Relaxed surfaces of K2Sn2Se3 (Pmmn)

Miller indices refer to the conventional cell with roughly a = 7.6 Å, b = 6.6 Å, c = 9.3 Å. A slab's termination, or an adsorbate's site, needn't be the most stable one. Unless it was free, the lattice is the bulk crystal's, which may come from another functional.

A (010) slab (8 K, 12 Se and 8 Sn atoms), relaxed in r2SCAN+rVV10 with the first 12 atoms held:
28
Lattice="7.323 0 0 0 9.2113 0 0 0 29.1479" pbc="T T F"
K 1.831 3.143 12.833
Se 3.747 5.764 12.833
Se 7.237 5.764 12.833
K 5.492 8.558 12.833
Se 1.831 9.125 12.833
Sn 1.831 6.821 14.402
Sn 5.492 2.391 14.746
Se 5.492 0.087 16.315
K 1.831 0.653 16.315
Se 0.086 3.447 16.315
Se 3.576 3.447 16.315
K 5.492 6.068 16.315
Sn 5.492 2.172 7.813
K 1.831 0.638 9.39
Se 0.054 3.345 9.373
Se 3.607 3.345 9.373
Se 5.492 9.192 9.49
K 5.492 5.962 9.832
Sn 5.492 2.32 10.963
Sn 1.831 6.825 11.256
Sn 5.492 2.387 17.892
Sn 1.831 6.891 18.185
K 1.831 3.249 19.316
Se 1.831 0.02 19.658
Se 3.716 5.867 19.775
Se 7.269 5.867 19.775
K 5.492 8.574 19.758
Sn 1.831 7.04 21.335

A (110) slab (12 K, 18 Se and 12 Sn atoms), relaxed in r2SCAN+rVV10 with the first 16 atoms held:
42
Lattice="9.2113 0 0 0 10.1069 0 0 0 30.7014" pbc="T T F"
K 8.558 2.527 12.827
K 0.653 7.58 12.827
Se 5.764 1.262 14.03
Se 3.447 6.316 14.03
Sn 2.391 3.845 14.213
Sn 6.821 8.899 14.213
Se 0.087 4.927 15.351
K 6.068 4.927 15.351
K 3.143 9.981 15.351
Se 9.125 9.981 15.351
Sn 6.821 0.956 16.488
Sn 2.391 6.009 16.488
Se 3.447 3.538 16.672
Se 5.764 8.592 16.672
K 0.653 2.274 17.874
K 8.558 7.328 17.874
K 0.533 2.496 8.324
Se 3.352 1.016 8.603
Sn 7.196 4.835 8.847
Sn 2.153 8.882 9.454
Se 6.128 7.059 9.782
K 6.092 0.163 10.369
Se 0.132 0.217 10.568
Se 0.107 5.003 10.64
Se 5.845 3.468 10.743
K 3.334 5.595 10.709
Sn 2.571 1.464 11.176
Sn 6.938 5.655 11.898
Se 3.432 9.145 11.878
Se 5.779 5.763 18.823
Sn 2.273 9.253 18.804
Sn 6.641 3.337 19.525
Se 3.366 1.333 19.958
K 5.877 9.313 19.992
Se 9.079 4.584 20.133
Se 9.104 9.905 20.061
K 3.119 4.638 20.333
Se 3.084 7.849 20.92
Sn 7.059 6.026 21.247
Sn 2.015 10.073 21.854
Se 5.859 3.785 22.098
K 8.679 2.305 22.377

A (021) slab (16 K, 24 Se and 16 Sn atoms), relaxed in r2SCAN+rVV10 with the first 24 atoms held:
56
Lattice="7.323 0 0 0 19.6955 0 0 0 29.8365" pbc="T T F"
Sn 1.831 7.672 12.283
Sn 1.831 17.399 12.605
K 1.831 13.403 12.772
Se 0.086 3.84 12.88
Se 3.576 3.84 12.88
Se 3.747 15.855 13.699
Se 7.237 15.855 13.699
K 5.492 6.292 13.807
Sn 5.492 2.297 13.974
Sn 5.492 12.023 14.296
K 5.492 18.468 14.687
Se 5.492 9.313 14.949
Se 1.831 18.999 14.888
K 1.831 9.843 15.149
Sn 1.831 16.288 15.541
Sn 1.831 6.319 15.862
K 1.831 2.324 16.03
Se 0.086 12.456 16.137
Se 3.576 12.456 16.137
Se 3.747 4.776 16.957
Se 7.237 4.776 16.957
K 5.492 14.908 17.064
Sn 5.492 10.913 17.232
Sn 5.492 0.944 17.553
Sn 5.492 14.427 7.792
Se 5.492 11.811 8.529
K 1.831 12.376 8.67
Sn 1.831 8.808 9.344
Se 0.075 14.936 9.68
Se 3.587 14.936 9.68
K 1.831 4.683 10.136
Se 3.719 7.22 10.449
Se 7.266 7.22 10.449
Sn 5.492 13.388 10.756
Sn 5.492 3.365 11.008
K 5.492 17.16 10.986
K 5.492 9.865 11.231
Se 1.831 10.37 11.632
Se 5.492 0.713 11.735
K 1.831 1.129 12.131
K 5.492 7.487 17.706
Se 1.831 7.903 18.102
Se 5.492 17.941 18.204
K 1.831 18.446 18.606
Sn 1.831 5.251 18.829
K 1.831 11.151 18.851
Sn 1.831 14.923 19.08
Se 0.057 1.396 19.387
Se 3.604 1.396 19.387
K 5.492 3.933 19.701
Se 3.736 13.376 20.156
Se 7.248 13.376 20.156
Sn 5.492 19.503 20.492
K 5.492 15.936 21.167
Se 1.831 16.5 21.307
Sn 1.831 13.884 22.045

A (121) slab (16 K, 24 Se and 16 Sn atoms), relaxed in r2SCAN+rVV10 with the first 28 atoms held:
56
Lattice="11.7675 0 0 -2.6531 13.4148 0 0 0 30.0922" pbc="T T F"
Se -0.473 5.13 12.479
Se 3.35 4.624 12.786
K 8.487 10.938 13.025
Se -0.008 10.62 13.218
K 3.236 10.508 13.286
Sn 1.547 6.665 13.383
Sn 0.357 13.279 13.439
Sn 8.757 0.136 13.676
Sn 7.568 6.75 13.733
K 5.878 2.907 13.829
Se 9.123 2.795 13.897
K 0.628 2.476 14.091
Se 5.764 8.79 14.33
Se 9.588 8.285 14.637
Se 6.737 0.231 15.455
Se 7.907 13.14 15.762
K 3.929 6.039 16.001
Se 7.202 5.721 16.195
K 10.447 5.609 16.263
Sn 8.757 1.766 16.359
Sn 7.568 8.38 16.416
Sn 3.011 1.851 16.71
Sn 1.547 8.652 16.653
K -1.332 11.423 16.806
Se 1.912 11.311 16.874
K 5.185 10.992 17.067
Se 1.207 3.892 17.307
Se 5.03 3.386 17.613
Sn 6.941 4.791 7.572
Se 7.314 2.36 8.711
Se 4.552 4.901 8.919
K 3.815 1.792 9.416
Se 8.122 5.961 9.761
K 10.041 3.055 10.401
Sn 6.466 4.005 10.62
Sn 1.773 5.037 10.637
Sn 0.266 11.675 10.727
Se 1.959 7.738 10.944
K 5.134 7.207 11.096
K -1.298 7.871 11.117
Se 1.169 0.256 11.41
Se 2.366 13.179 11.624
Se -0.462 8.752 18.469
Se 3.388 8.26 18.682
K 5.855 0.645 18.975
K 11.19 1.308 18.997
Se 2.598 0.777 19.149
Sn 1.638 10.256 19.366
Sn 2.784 3.479 19.455
Sn 9.858 4.511 19.472
K 6.284 5.461 19.691
Se 8.203 2.555 20.332
K 0.742 6.724 20.676
Se 0.005 3.615 21.173
Se 9.01 6.156 21.381
Sn 9.383 3.725 22.52
